Relaxed point defects in AsSb3S4Br3Cl (P1)

Each is one defect in a periodic cell, named by the atoms that it adds and removes. Nearby atoms may have rearranged, and its site needn't be the most stable one. Unless it was free, the lattice is the bulk crystal's, which may come from another functional.

One Sb vacancy (As4Br12Cl4S16Sb11, charge +1), loosely relaxed in r2SCAN+rVV10:
47
Lattice="-8.1009 -7.921 -0.0059 -8.4396 7.9275 -0.0062 0.1959 -7.8732 -9.6376" pbc="T T T"
S -9.256 -11.9 -9.232
S -0.96 -7.938 -9.152
S -9.311 -7.8 -9.234
S -9.396 -4.003 -9.026
As -7.161 -11.466 -8.452
As -15.311 -7.464 -8.503
As -7.24 -3.539 -8.356
As -7.181 -7.482 -8.346
Br -12.22 -10.11 -8.029
Br -3.782 -9.922 -8.023
Br -3.943 -6.397 -7.998
Br -12.45 -5.987 -7.967
Cl -8.173 -10.038 -6.863
Cl -8.046 -2.106 -6.781
Cl -8.165 1.664 -6.822
Cl -8.058 -6.132 -6.703
Sb -11.211 -7.557 -6.264
Sb -2.987 -3.847 -6.274
Sb -3.498 -8.237 -6.098
S -5.295 -4.149 -5.34
S -5.387 -0.14 -5.296
S -5.67 -8.166 -5.186
S -14.151 -4.183 -4.963
S -11.11 -2.131 -4.688
S -2.609 -6.391 -4.641
S -10.973 -5.766 -4.571
S -2.559 -2.115 -4.507
Br -8.022 3.751 -3.95
Sb -4.865 -2.124 -3.653
Sb -4.852 -6.064 -3.557
Sb -5.007 1.737 -3.502
Sb -13.201 -2.128 -3.37
Br -8.047 -4.046 -3.189
Br -7.996 -0.211 -3.183
Br -8.006 -8.066 -3.1
Br -3.679 -4.269 -1.79
Br -12.003 -4.012 -1.714
Br -3.781 -0.242 -1.72
Br -12.205 -0.13 -1.634
Sb -9.085 -1.979 -1.463
Sb -9.092 -5.927 -1.33
Sb -9.356 6.007 -1.193
Sb -9.149 2.027 -1.127
S -6.759 -5.927 -0.471
S -7.004 5.726 -0.496
S -6.841 -2.063 -0.415
S -6.81 1.899 -0.337

One Sb vacancy (As4Br12Cl4S16Sb11, charge +3), loosely relaxed in r2SCAN+rVV10:
47
Lattice="-8.1009 -7.921 -0.0059 -8.4396 7.9275 -0.0062 0.1959 -7.8732 -9.6376" pbc="T T T"
S -9.266 -11.837 -9.187
S -9.336 -7.878 -9.229
S -9.439 -3.905 -9.153
S -1.081 -7.857 -9.088
As -7.162 -11.46 -8.388
As -15.489 -7.442 -8.362
As -7.247 -7.43 -8.407
As -7.329 -3.483 -8.363
Br -3.903 -9.803 -8.099
Br -12.124 -10.04 -8.016
Br -3.987 -6.257 -7.951
Br -12.299 -5.988 -7.936
Cl -8.162 -6.077 -6.798
Cl -8.123 -10.112 -6.711
Cl -8.184 -2.162 -6.725
Cl -8.222 1.805 -6.662
Sb -11.088 -8.292 -6.301
Sb -2.883 -4.242 -6.178
Sb -3.595 -8.265 -6.071
S -11.801 -4.509 -6.071
S -5.311 -4.189 -5.423
S -5.344 -0.27 -5.383
S -5.77 -8.093 -5.158
S -10.995 -5.725 -4.681
S -11.262 -2.171 -4.601
S -2.707 -6.38 -4.549
S -2.613 -2.194 -4.474
Sb -4.995 -2.289 -3.674
Sb -5.126 1.611 -3.668
Sb -5.098 -6.052 -3.603
Br -7.954 -4.134 -3.194
Br -7.949 -0.144 -3.18
Br -8.18 3.883 -3.208
Br -8.09 -7.958 -3.15
Sb -13.343 -2.1 -3.135
Br -3.741 -4.205 -1.851
Br -4.023 0.076 -1.868
Br -12.113 -3.968 -1.694
Br -12.34 -0.189 -1.666
Sb -9.046 -5.852 -1.279
Sb -9.074 -1.874 -1.336
Sb -9.159 2.156 -1.325
Sb -0.94 -1.879 -1.191
S -6.763 -5.958 -0.36
S -6.815 -2.069 -0.369
S -6.888 1.974 -0.392
S -7.058 5.954 -0.394

One Sb vacancy (As4Br12Cl4S16Sb11, charge -1), relaxed in r2SCAN+rVV10:
47
Lattice="-8.1009 -7.921 -0.0059 -8.4396 7.9275 -0.0062 0.1959 -7.8732 -9.6376" pbc="T T T"
S -8.696 -12.411 -9.379
S -9.327 -7.881 -9.251
S -1.173 -7.898 -9.182
S -9.455 -3.937 -9.167
As -15.672 -7.429 -8.433
As -7.283 -7.446 -8.423
As -7.332 -3.534 -8.433
As -6.963 -11.329 -8.328
Br -12.023 -10.138 -8.112
Br -3.956 -10.05 -8.017
Br -12.345 -6.105 -8.007
Br -4.037 -6.108 -8.013
Cl -8.153 -10.035 -6.774
Cl -8.133 -6.107 -6.677
Cl -8.208 -2.178 -6.723
Cl -8.313 1.664 -6.624
Sb -11.159 -8.011 -6.255
Sb -2.949 -8.022 -6.227
Sb -11.238 -4.071 -6.168
Sb -2.918 -4.073 -6.19
S -5.269 -4.117 -5.397
S -5.385 -0.211 -5.386
S -5.276 -8.113 -5.343
S -13.581 -4.138 -5.335
S -2.616 -2.118 -4.462
S -10.816 -6.07 -4.444
S -2.593 -6.095 -4.425
S -10.954 -2.099 -4.428
Sb -4.938 -6.121 -3.614
Sb -13.3 -2.157 -3.579
Sb -4.975 -2.157 -3.641
Sb -5.044 1.807 -3.56
Br -7.972 -3.921 -3.247
Br -8.079 -0.224 -3.161
Br -8.114 3.769 -3.208
Br -7.826 -8.018 -3.101
Br -12.123 -4.145 -1.768
Br -3.946 -0.137 -1.772
Br -3.897 -4.14 -1.73
Br -12.316 -0.108 -1.718
Sb -8.97 -2.152 -1.547
Sb -0.873 -1.734 -1.312
Sb -9.318 2.079 -1.252
S -6.777 -1.984 -0.376
S -6.982 1.968 -0.4
S -7.031 5.877 -0.391
S -7.239 -5.637 -0.277

One Sb vacancy (As4Br12Cl4S16Sb11, charge -3), loosely relaxed in r2SCAN+rVV10:
47
Lattice="-8.1009 -7.921 -0.0059 -8.4396 7.9275 -0.0062 0.1959 -7.8732 -9.6376" pbc="T T T"
S -9.325 -11.942 -9.301
S -9.381 -7.975 -9.264
S -1.066 -7.762 -9.317
S -9.411 -4.002 -9.223
As -7.206 -11.747 -8.601
As -15.529 -7.331 -8.507
As -7.35 -7.711 -8.366
As -7.34 -3.594 -8.441
Br -3.898 -10.092 -8.022
Br -12.193 -9.996 -7.981
Br -4.017 -6.066 -8.024
Br -12.144 -6.079 -7.931
Cl -8.157 -6.209 -6.658
Cl -8.205 -2.198 -6.733
Cl -8.34 1.771 -6.699
Cl -8.352 -9.823 -6.576
Sb -2.903 -7.987 -6.255
Sb -11.161 -4.053 -6.155
Sb -2.914 -3.945 -6.234
Sb -11.005 -7.997 -6.144
S -5.238 -8.069 -5.399
S -13.528 -4.142 -5.372
S -5.286 -4.09 -5.407
S -5.33 -0.127 -5.362
S -2.582 -6.046 -4.472
S -10.795 -6.045 -4.355
S -2.679 -2.1 -4.392
S -10.939 -2.033 -4.443
Sb -4.934 -6.071 -3.663
Sb -13.294 -2.135 -3.615
Sb -5.061 -2.136 -3.61
Sb -5.084 1.793 -3.608
Br -8 -4.015 -3.266
Br -8.014 -0.077 -3.198
Br -8.044 3.755 -3.192
Br -7.746 -8.077 -3.108
Br -3.872 -4.092 -1.783
Br -12.183 -4.012 -1.745
Br -4.017 -0.185 -1.736
Br -12.311 -0.093 -1.748
Sb -9.163 -2.361 -1.424
Sb -0.854 -1.734 -1.268
Sb -9.186 1.893 -1.329
S -6.885 -2.176 -0.434
S -7.012 5.838 -0.371
S -6.946 1.797 -0.31
S -6.662 -5.719 -0.218

One Sb vacancy (As4Br12Cl4S16Sb11, charge -2, atomic moments summing to 0.7 μB), loosely relaxed in r2SCAN+rVV10:
47
Lattice="-8.1009 -7.921 -0.0059 -8.4396 7.9275 -0.0062 0.1959 -7.8732 -9.6376" pbc="T T T"
S -9.079 -12.089 -9.32
S -1.11 -7.825 -9.284
S -9.348 -7.926 -9.239
S -9.441 -3.98 -9.198
As -15.611 -7.32 -8.496
As -7.117 -11.481 -8.391
As -7.308 -7.558 -8.377
As -7.355 -3.58 -8.407
Br -12.096 -10.092 -8.065
Br -3.905 -10.081 -8.026
Br -12.277 -6.073 -8.006
Br -3.998 -6.088 -8.021
Cl -8.252 -9.974 -6.696
Cl -8.249 -2.198 -6.712
Cl -8.357 1.75 -6.661
Cl -8.156 -6.173 -6.646
Sb -11.119 -8.001 -6.191
Sb -2.889 -8.011 -6.226
Sb -11.215 -4.059 -6.185
Sb -2.932 -4.013 -6.213
S -5.233 -8.102 -5.382
S -13.57 -4.131 -5.374
S -5.292 -4.118 -5.415
S -5.394 -0.166 -5.392
S -10.799 -6.073 -4.418
S -2.566 -6.078 -4.444
S -10.919 -2.076 -4.448
S -2.65 -2.09 -4.434
Sb -4.92 -6.106 -3.65
Sb -5.03 -2.153 -3.643
Sb -13.278 -2.149 -3.615
Sb -5.065 1.807 -3.62
Br -7.968 -3.946 -3.246
Br -8.046 3.746 -3.182
Br -7.715 -8.101 -3.112
Br -8.016 -0.148 -3.13
Br -12.135 -4.096 -1.774
Br -3.896 -4.112 -1.769
Br -4.015 -0.165 -1.775
Br -12.296 -0.103 -1.742
Sb -9.068 -2.269 -1.438
Sb -0.839 -1.765 -1.291
Sb -9.235 1.973 -1.299
S -6.831 -2.071 -0.369
S -6.978 -5.658 -0.258
S -6.958 1.892 -0.33
S -7.016 5.834 -0.346

One Sb vacancy (As4Br12Cl4S16Sb11, charge -4, atomic moments summing to 0.5 μB), loosely relaxed in r2SCAN+rVV10:
47
Lattice="-8.1009 -7.921 -0.0059 -8.4396 7.9275 -0.0062 0.1959 -7.8732 -9.6376" pbc="T T T"
S -9.34 -11.955 -9.276
S -0.96 -7.778 -9.289
S -9.415 -7.961 -9.248
S -9.436 -4.051 -9.214
As -7.188 -11.828 -8.588
As -15.381 -7.332 -8.648
As -7.351 -3.68 -8.469
As -7.376 -7.778 -8.375
Br -12.178 -9.993 -7.967
Br -3.843 -10.032 -8.009
Br -12.153 -6.054 -7.956
Br -3.978 -6.072 -8.011
Cl -8.239 -2.215 -6.734
Cl -8.394 -9.76 -6.564
Cl -8.153 -6.208 -6.639
Cl -8.769 2.146 -6.521
Sb -11.006 -8.038 -6.172
Sb -2.807 -7.938 -6.229
Sb -11.149 -4.073 -6.166
Sb -2.821 -4.033 -6.197
S -5.193 -8.056 -5.403
S -13.532 -4.125 -5.398
S -5.275 -4.103 -5.403
S -5.338 -0.146 -5.384
S -10.794 -6.049 -4.383
S -2.614 -6.024 -4.41
S -2.66 -2.089 -4.384
S -10.921 -2.039 -4.436
Sb -4.988 -6.058 -3.681
Sb -5.09 1.794 -3.658
Sb -13.273 -2.119 -3.632
Sb -5.041 -2.147 -3.623
Br -8.014 -4.005 -3.261
Br -7.997 -0.081 -3.211
Br -8.023 3.727 -3.168
Br -7.723 -8.111 -3.095
Br -3.872 -4.066 -1.78
Br -12.182 -4.031 -1.759
Br -4.012 -0.151 -1.759
Br -12.328 -0.108 -1.734
Sb -9.176 -2.379 -1.389
Sb -0.841 -1.74 -1.255
Sb -9.186 1.879 -1.341
S -6.908 -2.146 -0.397
S -7.006 5.707 -0.393
S -6.665 -5.661 -0.335
S -6.952 1.761 -0.314

One As vacancy (As3Br12Cl4S16Sb12, charge -1), loosely relaxed in r2SCAN+rVV10:
47
Lattice="-8.1009 -7.921 -0.0059 -8.4396 7.9275 -0.0062 0.1959 -7.8732 -9.6376" pbc="T T T"
S -9.396 -11.863 -9.257
S -9.316 -7.92 -9.211
S -0.723 -7.681 -9.207
S -9.391 -3.988 -9.192
As -7.18 -7.583 -8.462
As -7.281 -3.553 -8.406
As -7.356 -11.714 -8.244
Br -3.689 -9.921 -8.09
Br -12.261 -6.032 -8.061
Br -12.192 -10.014 -8.045
Br -3.974 -6.136 -8.013
Cl -8.08 -10.137 -6.741
Cl -8.095 -6.23 -6.718
Cl -8.217 -2.223 -6.728
Cl -0.227 -5.543 -6.526
Sb -11.183 -8.033 -6.278
Sb -2.902 -4.109 -6.185
Sb -11.19 -4.043 -6.249
Sb -11.218 -0.047 -6.187
S -13.553 -4.051 -5.452
S -5.151 -8.089 -5.396
S -5.32 -4.146 -5.387
S -5.425 -0.15 -5.432
S -10.83 -6.046 -4.496
S -10.853 -2.081 -4.453
S -2.65 -2.092 -4.453
S -2.584 -5.995 -4.387
Sb -5.005 -2.157 -3.669
Sb -13.198 -2.123 -3.664
Sb -5.082 1.811 -3.696
Sb -4.938 -6.076 -3.638
Br -7.89 -8.107 -3.188
Br -7.942 -4.09 -3.181
Br -8.008 -0.112 -3.214
Br -8.114 3.853 -3.131
Br -12.124 -4.119 -1.77
Br -4.02 -0.103 -1.817
Br -3.962 -4.08 -1.729
Br -12.235 -0.103 -1.75
Sb -9.202 -5.842 -1.393
Sb -9.078 -1.916 -1.333
Sb -9.212 2.042 -1.331
Sb -9.251 6.051 -1.281
S -6.917 1.872 -0.408
S -6.986 5.844 -0.353
S -6.881 -2.137 -0.294
S -7.313 -6.644 -0.023

One As vacancy (As3Br12Cl4S16Sb12, charge -3), loosely relaxed in r2SCAN+rVV10:
47
Lattice="-8.1009 -7.921 -0.0059 -8.4396 7.9275 -0.0062 0.1959 -7.8732 -9.6376" pbc="T T T"
S -9.412 -7.977 -9.287
S -9.306 -11.888 -9.238
S -9.399 -4.011 -9.164
S -0.973 -7.945 -9.106
As -7.116 -11.847 -8.591
As -7.335 -7.78 -8.431
As -7.285 -3.617 -8.376
Br -12.153 -10.044 -8.013
Br -3.912 -10 -8.044
Br -12.24 -6.032 -8.028
Br -3.97 -6.035 -8.02
Cl -8.211 -6.235 -6.693
Cl -8.21 -2.268 -6.677
Cl -8.385 -9.871 -6.633
Cl -0.28 -5.689 -6.579
Sb -11.063 -8.078 -6.257
Sb -2.858 -7.947 -6.257
Sb -11.216 -4.08 -6.238
Sb -2.711 -4.067 -6.196
S -5.22 -8.023 -5.394
S -13.565 -4.096 -5.41
S -5.22 -4.096 -5.403
S -5.373 -0.161 -5.429
S -10.833 -6.048 -4.47
S -10.93 -2.046 -4.482
S -2.573 -6.025 -4.425
S -2.642 -2.043 -4.419
Sb -4.935 -6.011 -3.653
Sb -13.257 -2.101 -3.655
Sb -5.026 -2.133 -3.687
Sb -5.087 1.796 -3.665
Br -8.04 -3.927 -3.298
Br -8.084 -0.105 -3.242
Br -8.039 3.748 -3.146
Br -7.739 -8.025 -3.011
Br -12.152 -4.071 -1.778
Br -3.821 -4.051 -1.769
Br -3.991 -0.086 -1.789
Br -12.282 -0.101 -1.747
Sb -9.138 -2.122 -1.462
Sb -9.193 1.961 -1.346
Sb -9.042 -6.138 -1.109
Sb -9.326 6.05 -1.116
S -6.902 -2.062 -0.421
S -6.761 -5.703 -0.322
S -6.952 1.758 -0.349
S -6.998 5.788 -0.29

One As vacancy (As3Br12Cl4S16Sb12, charge -2, atomic moments summing to 0.7 μB), loosely relaxed in r2SCAN+rVV10:
47
Lattice="-8.1009 -7.921 -0.0059 -8.4396 7.9275 -0.0062 0.1959 -7.8732 -9.6376" pbc="T T T"
S -9.337 -11.88 -9.264
S -9.389 -7.979 -9.279
S -1.044 -7.917 -9.225
S -9.39 -3.989 -9.189
As -7.17 -11.873 -8.541
As -7.297 -7.773 -8.425
As -7.302 -3.558 -8.364
Br -3.862 -9.976 -8.052
Br -12.168 -10.039 -8.016
Br -3.925 -6.066 -8.02
Br -12.246 -6.04 -8.04
Cl -8.358 -9.894 -6.673
Cl -8.188 -6.231 -6.727
Cl -8.209 -2.262 -6.664
Cl -0.259 -5.692 -6.609
Sb -11.08 -8.09 -6.259
Sb -11.226 -4.095 -6.246
Sb -2.73 -4.098 -6.2
Sb -11.273 -0.052 -6.202
S -5.195 -8.025 -5.387
S -13.569 -4.097 -5.402
S -5.219 -4.11 -5.394
S -5.374 -0.173 -5.421
S -10.829 -6.045 -4.471
S -10.925 -2.073 -4.457
S -2.559 -6.018 -4.404
S -2.631 -2.057 -4.423
Sb -5.004 -2.144 -3.675
Sb -5.077 1.783 -3.671
Sb -4.923 -6.02 -3.632
Sb -13.256 -2.107 -3.633
Br -8.026 -4.02 -3.273
Br -8.07 -0.098 -3.248
Br -8.046 3.838 -3.1
Br -7.787 -8.016 -3.044
Br -12.183 -4.064 -1.758
Br -3.973 -0.092 -1.764
Br -3.838 -4.061 -1.736
Br -12.263 -0.106 -1.738
Sb -9.129 -2.071 -1.424
Sb -9.06 -6.003 -1.272
Sb -9.172 1.936 -1.333
Sb -9.317 5.984 -1.228
S -6.891 -2.109 -0.406
S -6.843 -5.81 -0.271
S -6.93 1.762 -0.348
S -7.058 5.962 -0.214

One S vacancy (As4Br12Cl4S15Sb12, charge +2), loosely relaxed in r2SCAN+rVV10:
47
Lattice="-8.1009 -7.921 -0.0059 -8.4396 7.9275 -0.0062 0.1959 -7.8732 -9.6376" pbc="T T T"
S -9.27 -4.049 -9.309
S -9.242 -11.907 -9.187
S -1.063 -7.911 -9.169
S -9.318 -7.933 -9.145
As -7.028 -11.809 -8.677
As -7.193 -3.547 -8.541
As -15.499 -7.515 -8.402
Br -12.219 -10.097 -8.04
Br -3.877 -9.97 -8.037
As -7.423 -8.017 -7.96
Br -12.364 -6.055 -8.013
Br -4.04 -6.069 -8.003
Cl -8.02 -2.294 -6.815
Cl -8.246 1.719 -6.711
Cl -8.041 -9.722 -6.591
Cl -8.131 -6.336 -6.611
Sb -2.886 -8.07 -6.313
Sb -3.005 -3.973 -6.291
Sb -11.195 -7.978 -6.222
Sb -11.236 -4.068 -6.231
S -5.194 -8.058 -5.352
S -5.306 -4.133 -5.357
S -13.58 -4.047 -5.374
S -5.449 -0.167 -5.342
S -10.855 -6.046 -4.458
S -10.842 -2.086 -4.492
S -2.645 -2.036 -4.461
S -2.538 -6.04 -4.401
Sb -4.931 -6.102 -3.677
Sb -13.159 -2.142 -3.612
Sb -4.972 -2.059 -3.639
Sb -5.088 1.862 -3.6
Br -8.01 -4.16 -3.2
Br -8.237 3.768 -3.217
Br -7.865 -7.937 -3.067
Br -8.018 0.09 -2.911
Sb -9.873 2.074 -1.965
Br -12.133 -4.117 -1.717
Br -3.687 -4.124 -1.662
Br -12.142 -0.083 -1.68
Br -4.03 -0.066 -1.725
Sb -9.169 -5.913 -1.48
Sb -9.189 -1.928 -1.194
Sb -9.361 5.952 -1.21
S -6.997 5.942 -0.456
S -6.834 -5.899 -0.409
S -6.829 -2.195 -0.426

One S vacancy (As4Br12Cl4S15Sb12, charge +4), loosely relaxed in r2SCAN+rVV10:
47
Lattice="-8.1009 -7.921 -0.0059 -8.4396 7.9275 -0.0062 0.1959 -7.8732 -9.6376" pbc="T T T"
S -9.304 -7.899 -9.17
S -9.182 -11.832 -9.084
S -0.978 -7.933 -9.121
Cl -9.277 -3.803 -8.671
As -7.006 -3.805 -8.637
As -7.028 -11.385 -8.33
As -7.232 -7.493 -8.285
As -15.439 -7.43 -8.313
Br -3.861 -10.23 -8.028
Br -12.157 -9.975 -7.985
Br -4.006 -6.029 -8.014
Br -12.148 -5.781 -8.038
Cl -7.985 -9.962 -6.73
Cl -8.292 1.792 -6.694
Cl -8.046 -6.214 -6.627
Sb -11.187 -8.04 -6.182
Sb -2.957 -7.871 -6.213
Sb -2.958 -3.983 -6.2
Sb -11.837 -4.042 -6.089
S -5.253 -8.058 -5.297
S -5.297 -4.053 -5.298
S -5.404 -0.105 -5.269
S -14.001 -4.085 -5.172
S -10.869 -5.781 -4.551
S -10.939 -2.258 -4.585
S -2.534 -6.043 -4.456
S -2.589 -2.001 -4.445
Sb -4.874 -6.004 -3.582
Sb -4.912 -2.143 -3.527
Sb -13.238 -2.042 -3.477
Sb -5.051 1.82 -3.459
Br -7.864 -8.114 -3.085
Br -7.898 -4.097 -3.075
Br -8.099 0.109 -3.061
Br -8.265 3.811 -3.138
Br -3.722 -4.06 -1.77
Br -12.045 -0.161 -1.764
Br -3.779 0.013 -1.75
Br -12.092 -4.037 -1.686
Sb -9.312 1.844 -1.507
Sb -0.81 -1.827 -1.318
Sb -9.004 -5.829 -1.224
Sb -9.131 -2.039 -1.168
S -6.941 5.736 -0.453
S -6.78 -2.022 -0.35
S -6.698 -5.973 -0.294
S -7.033 2.113 -0.323

One S vacancy (As4Br12Cl4S15Sb12, charge -2), loosely relaxed in r2SCAN+rVV10:
47
Lattice="-8.1009 -7.921 -0.0059 -8.4396 7.9275 -0.0062 0.1959 -7.8732 -9.6376" pbc="T T T"
As -6.996 -6.717 -9.516
S -9.295 -11.997 -9.191
S -1.131 -7.973 -9.23
S -9.023 -7.728 -9.165
S -9.43 -4.162 -9.207
As -7.394 -0.002 -8.553
As -7.199 -11.736 -8.329
As -7.429 -4.586 -8.2
Br -12 -9.931 -8.077
Br -3.877 -10.033 -8.01
Br -12.287 -6.115 -8.007
Br -3.988 -6.021 -8.016
Cl -8.107 -10.221 -6.704
Cl -8.625 -1.925 -6.657
Cl -8.621 1.858 -6.591
Cl -8.245 -5.658 -6.402
Sb -11.128 -7.992 -6.208
Sb -2.849 -4.089 -6.217
Sb -11.213 -3.979 -6.199
Sb -11.172 -0.104 -6.221
S -5.2 -8.042 -5.413
S -13.591 -4.072 -5.392
S -5.248 -4.075 -5.402
S -5.368 -0.176 -5.386
S -10.886 -5.979 -4.406
S -2.581 -6.036 -4.433
S -10.969 -2.051 -4.417
S -2.616 -2.085 -4.438
Sb -4.944 -6.092 -3.659
Sb -4.956 -2.145 -3.627
Sb -13.347 -2.046 -3.649
Sb -5.126 1.88 -3.65
Br -8.008 -8.021 -3.272
Br -8.033 -4.01 -3.117
Br -7.952 -0.269 -3.115
Br -8.049 3.978 -3.131
Br -12.251 -0.103 -1.798
Br -12.318 -4.088 -1.697
Br -3.853 -4.1 -1.74
Br -4.001 -0.084 -1.725
Sb -9.279 1.88 -1.362
Sb -9.092 -6.047 -1.308
Sb -9.228 5.859 -1.31
Sb -9.022 -2.051 -1.226
S -6.812 -6.13 -0.39
S -7.024 6.093 -0.34
S -6.804 -2.278 -0.246

One S vacancy (As4Br12Cl4S15Sb12, charge -4), loosely relaxed in r2SCAN+rVV10:
47
Lattice="-8.1009 -7.921 -0.0059 -8.4396 7.9275 -0.0062 0.1959 -7.8732 -9.6376" pbc="T T T"
S -9.244 -7.871 -9.347
S -9.295 -4.037 -9.297
S -9.343 -12.006 -9.223
S -1.2 -7.926 -9.245
As -7.129 -3.736 -8.625
As -7.15 -7.535 -8.514
As -7.252 -11.701 -8.418
As -7.567 0.154 -8.403
Br -12.182 -10.003 -8.064
Br -3.921 -10.027 -8.022
Br -12.241 -6.031 -8.045
Br -4.102 -6.04 -8.03
Cl -8.216 -10.221 -6.711
Cl -8.662 -1.709 -6.569
Cl -8.468 1.814 -6.635
Cl -8.667 -5.835 -6.502
Sb -11.088 -7.966 -6.244
Sb -11.089 -4.101 -6.224
Sb -2.955 -4.103 -6.218
Sb -11.23 -0.186 -6.212
S -5.235 -8.077 -5.387
S -13.587 -4.101 -5.416
S -5.321 -4.128 -5.388
S -5.399 -0.127 -5.428
S -10.919 -6.019 -4.463
S -2.688 -2.066 -4.482
S -2.573 -6.045 -4.429
S -10.972 -2.072 -4.422
Sb -13.361 -2.127 -3.684
Sb -5.044 -2.116 -3.662
Sb -5.233 1.867 -3.704
Sb -4.936 -6.126 -3.638
Br -8.193 4.144 -3.335
Br -7.933 -7.987 -3.202
Br -7.893 -4.187 -3.179
Br -7.928 -0.319 -3.174
Br -12.226 -4.096 -1.763
Br -3.897 -4.04 -1.763
Br -12.267 -0.114 -1.775
Br -4.042 -0.111 -1.771
Sb -9.085 -6.035 -1.372
Sb -9.389 5.683 -1.356
Sb -9.173 -1.911 -1.259
Sb -7.449 2.084 -0.712
S -7.089 6.013 -0.399
S -6.836 -6.106 -0.334
S -6.899 -2.217 -0.306

One S vacancy (As4Br12Cl4S15Sb12, charge -1, atomic moments summing to 0.5 μB), loosely relaxed in r2SCAN+rVV10:
47
Lattice="-8.1009 -7.921 -0.0059 -8.4396 7.9275 -0.0062 0.1959 -7.8732 -9.6376" pbc="T T T"
S -9.291 -11.972 -9.213
S -1.101 -7.993 -9.222
S -9.207 -7.92 -9.165
As -7.097 -7.136 -9.177
S -9.44 -4.011 -9.187
As -15.461 -7.757 -8.6
As -7.191 -11.637 -8.355
Br -12.287 -6.139 -8.053
As -7.485 -3.818 -8.068
Br -12.125 -9.977 -8.044
Br -3.975 -10.046 -8.037
Br -4.011 -6.038 -8.045
Cl -8.057 -10.197 -6.727
Cl -8.546 1.813 -6.674
Cl -8.266 -5.544 -6.559
Cl -8.182 -2.229 -6.626
Sb -2.893 -7.947 -6.26
Sb -11.153 -7.98 -6.235
Sb -11.281 -4.021 -6.225
Sb -2.898 -4.041 -6.19
S -5.248 -8.034 -5.399
S -13.622 -4.119 -5.39
S -5.264 -4.093 -5.372
S -5.38 -0.161 -5.369
S -2.578 -6.045 -4.453
S -10.937 -2.078 -4.473
S -10.88 -5.996 -4.445
S -2.61 -2.087 -4.437
Sb -5.126 1.858 -3.662
Sb -4.933 -6.084 -3.626
Sb -13.278 -2.081 -3.624
Sb -4.942 -2.137 -3.584
Br -7.95 -8.044 -3.245
Br -7.996 -4.136 -3.144
Br -7.989 -0.216 -3.134
Br -7.991 3.911 -3.077
Br -12.231 -0.139 -1.803
Br -12.24 -4.065 -1.72
Br -3.852 -4.103 -1.745
Br -3.99 -0.12 -1.713
Sb -9.097 -6.017 -1.372
Sb -9.136 -2.076 -1.271
Sb -9.269 5.885 -1.336
Sb -9.032 1.87 -1.214
S -6.799 -6.133 -0.462
S -6.863 -2.231 -0.344
S -7.051 6.014 -0.272

One S vacancy (As4Br12Cl4S15Sb12, charge -3, atomic moments summing to 0.5 μB), loosely relaxed in r2SCAN+rVV10:
47
Lattice="-8.1009 -7.921 -0.0059 -8.4396 7.9275 -0.0062 0.1959 -7.8732 -9.6376" pbc="T T T"
As -6.974 -6.584 -9.563
S -9.297 -12.01 -9.195
S -1.136 -7.972 -9.237
S -9.001 -7.775 -9.184
S -9.417 -4.133 -9.227
As -7.411 0 -8.541
As -7.198 -11.736 -8.347
As -7.396 -4.509 -8.247
Br -3.877 -10.056 -7.999
Br -12.052 -9.955 -8.045
Br -12.246 -6.092 -8.005
Br -3.988 -6.019 -8.013
Cl -8.124 -10.227 -6.687
Cl -8.638 -1.899 -6.614
Cl -8.629 1.851 -6.599
Cl -8.332 -5.758 -6.419
Sb -11.066 -7.978 -6.184
Sb -2.867 -4.087 -6.226
Sb -11.169 -4.006 -6.186
Sb -11.157 -0.121 -6.207
S -5.202 -8.061 -5.418
S -13.569 -4.096 -5.389
S -5.272 -4.073 -5.415
S -5.355 -0.151 -5.375
S -10.866 -6.003 -4.41
S -2.6 -6.041 -4.442
S -10.961 -2.051 -4.403
S -2.628 -2.08 -4.434
Sb -4.979 -6.095 -3.69
Sb -13.344 -2.061 -3.651
Sb -4.982 -2.141 -3.634
Sb -5.145 1.862 -3.649
Br -7.968 -8.012 -3.262
Br -7.972 -4.072 -3.122
Br -7.928 -0.207 -3.13
Br -8.051 3.937 -3.13
Br -3.881 -4.101 -1.753
Br -12.276 -0.107 -1.797
Br -12.261 -4.064 -1.71
Br -3.989 -0.112 -1.725
Sb -9.057 -6.02 -1.358
Sb -9.267 1.872 -1.388
Sb -9.264 5.845 -1.265
Sb -9.099 -1.969 -1.138
S -6.802 -6.129 -0.373
S -6.833 -2.274 -0.25
S -7.041 6.068 -0.315

One Br vacancy (As4Br11Cl4S16Sb12, charge +1), loosely relaxed in r2SCAN+rVV10:
47
Lattice="-8.1009 -7.921 -0.0059 -8.4396 7.9275 -0.0062 0.1959 -7.8732 -9.6376" pbc="T T T"
S -9.25 -11.862 -9.205
S -9.363 -7.869 -9.22
S -1.111 -7.934 -9.21
S -9.446 -3.975 -9.249
As -7.156 -11.432 -8.391
As -15.564 -7.554 -8.385
As -7.244 -7.477 -8.424
As -7.338 -3.568 -8.431
Br -12.217 -10.079 -8.024
Br -3.926 -10.066 -8.002
Br -3.995 -6.09 -8.049
Cl -8.062 -10.08 -6.721
Cl -8.119 -6.141 -6.732
Cl -8.288 -2.254 -6.721
Cl -8.39 1.742 -6.72
Sb -2.895 -7.983 -6.258
Sb -3.005 -4.073 -6.281
Sb -11.137 -8.071 -6.072
Sb -11.219 -3.984 -6.121
S -5.227 -8.097 -5.374
S -13.579 -4.181 -5.402
S -5.324 -4.137 -5.374
S -5.404 -0.107 -5.402
S -2.55 -6.061 -4.485
S -10.884 -2.144 -4.465
S -2.635 -2.044 -4.461
S -10.796 -6.074 -4.379
Sb -4.897 -6.121 -3.68
Sb -13.262 -2.168 -3.606
Sb -5.011 -2.149 -3.593
Sb -5.064 1.82 -3.598
Br -7.847 -8.052 -3.156
Br -8.027 -0.154 -3.184
Br -8.111 3.85 -3.207
Br -7.903 -4.108 -3.149
Br -3.86 -4.006 -1.798
Br -12.186 -0.222 -1.808
Br -12.14 -4.077 -1.75
Br -3.981 -0.171 -1.738
Sb -9.199 2.043 -1.401
Sb -8.999 -5.877 -1.336
Sb -9.163 -1.903 -1.313
Sb -0.902 -1.935 -1.331
S -6.87 -2.025 -0.371
S -6.934 1.937 -0.405
S -7.057 5.882 -0.375
S -6.731 -6.058 -0.315
